Relaxed surfaces of SiTiF2Ca (P3m1)

Miller indices refer to the conventional cell with roughly a = 3.7 Å, c = 6.6 Å. A slab's termination, or an adsorbate's site, needn't be the most stable one. Unless it was free, the lattice is the bulk crystal's, which may come from another functional.

A (0001) slab (2 Ca, 4 F, 2 Si and 2 Ti atoms), relaxed in r2SCAN with the first 4 atoms held:
10
Lattice="3.7194 0 0 -1.8597 3.2211 0 0 0 26.9057" pbc="T T F"
Ti 0 2.147 11.922
F 1.86 1.074 12.786
F 0 2.147 14.119
Ca 1.86 1.074 15.081
F 0 2.147 7.578
Ca 1.86 1.074 8.449
Si 0 0 10.534
Si 0 0 17.159
Ti 0 2.147 18.397
F 0 2.147 20.15

A (11-20) slab (6 Ca, 12 F, 6 Si and 6 Ti atoms), relaxed in r2SCAN with the first 10 atoms held:
30
Lattice="6.4423 0 0 0 6.6094 0 0 0 24.3186" pbc="T T F"
Ti 5.369 1.396 11.229
F 1.074 2.26 11.229
F 5.369 3.593 11.229
Ca 1.074 4.555 11.229
Si 3.221 6.608 11.229
Ti 2.147 1.396 13.089
F 4.295 2.26 13.089
F 2.147 3.593 13.089
Ca 4.295 4.555 13.089
Si 0 6.608 13.089
F 5.918 1.246 6.246
Si 2.953 0.19 7.42
Ca 0.849 4.763 7.375
F 5.455 3.502 7.652
Ti 5.005 1.444 7.789
F 1.87 3.574 9.076
Ca 4.17 4.679 9.206
Si 6.373 0.064 9.345
Ti 2.169 1.391 9.419
F 4.086 2.383 9.415
Ti 5.39 1.391 14.9
F 0.865 2.383 14.904
Si 3.152 0.064 14.974
Ca 0.949 4.679 15.113
F 5.092 3.574 15.242
Ti 1.784 1.444 16.529
F 2.234 3.502 16.667
Si 6.174 0.19 16.898
Ca 4.07 4.763 16.944
F 2.697 1.246 18.073

A (01-12) slab (6 Ca, 12 F, 6 Si and 6 Ti atoms), relaxed in r2SCAN with the first 10 atoms held:
30
Lattice="3.7194 0 0 0 9.2297 0 0 0 28.2931" pbc="T T F"
F 1.86 7.819 12.123
Ca 0 0.028 12.221
Ti 1.86 6.246 13.657
F 0 7.614 13.823
Si 0 4.496 13.863
F 0 0.838 14.43
Ca 1.86 2.276 14.528
Ti 0 8.494 15.964
F 1.86 0.633 16.129
Si 1.86 6.744 16.17
Ca 0 4.223 7.355
F 1.86 3.066 7.522
F 0 6.124 8.372
Si 0 0.181 9.153
Ti 1.86 1.752 9.231
F 0 3.626 9.401
Ca 1.86 7.113 9.503
F 1.86 5.296 10.82
Ti 0 3.839 11.424
Si 1.86 2.207 11.683
F 1.86 3.175 16.601
Ca 0 4.522 16.803
Ti 1.86 1.436 18.077
F 0 2.616 18.115
Si 0 8.802 18.61
F 0 5.217 19.02
Ca 1.86 6.402 19.114
F 1.86 2.852 19.778
Ti 0 1.739 19.978
Si 1.86 9.025 20.269

A (01-11) slab (10 Ca, 20 F, 10 Si and 10 Ti atoms), relaxed in r2SCAN with the first 22 atoms held:
50
Lattice="7.4389 0 0 -1.8597 7.3525 0 0 0 29.4978" pbc="T T F"
F 1.86 6.523 11.752
F 5.579 6.523 11.752
Ca 1.86 0.505 12.296
Ca 5.579 0.505 12.296
Si 0 2.821 12.361
Si 3.719 2.821 12.361
Ti 1.86 4.548 12.714
Ti 5.579 4.548 12.714
F 0 5.795 13.301
F 3.719 5.795 13.301
F 1.86 0.581 14.647
F 5.579 0.581 14.647
Ca 0 1.916 15.191
Ca 3.719 1.916 15.191
Si 1.86 4.233 15.257
Si 5.579 4.233 15.257
Ti 0 5.959 15.61
Ti 3.719 5.959 15.61
F 1.86 7.206 16.197
F 5.579 7.206 16.197
F 0 1.993 17.543
F 3.719 1.993 17.543
F 4.581 6.584 7.077
F 1.356 4.041 7.671
F 0.969 6.853 8.026
Ca 2.851 5.793 8.112
Ca -1.168 6.777 8.438
Ti 0.806 3.471 9.383
F 4.685 5.36 9.38
F -0.366 4.993 9.718
Si 6.77 1.701 9.941
Si 2.936 2.944 10.256
Ti 5.361 3.722 10.345
Ca 5.581 3.335 18.019
Ca 1.85 3.355 18.038
Si -0.041 5.614 18.149
Si 3.751 5.599 18.203
Ti 1.855 7.259 18.396
Ti 7.434 0 18.73
F 1.865 1.226 18.957
F 5.585 1.236 18.974
F 1.74 3.328 20.513
F 5.671 3.357 20.557
Ti 2.226 1.243 20.89
Ti 5.225 1.247 20.91
Ca -0.07 4.824 20.886
Ca 3.744 4.637 20.991
Si 1.892 6.746 21.121
Si -1.86 7.35 21.298
F 3.717 2.402 21.883
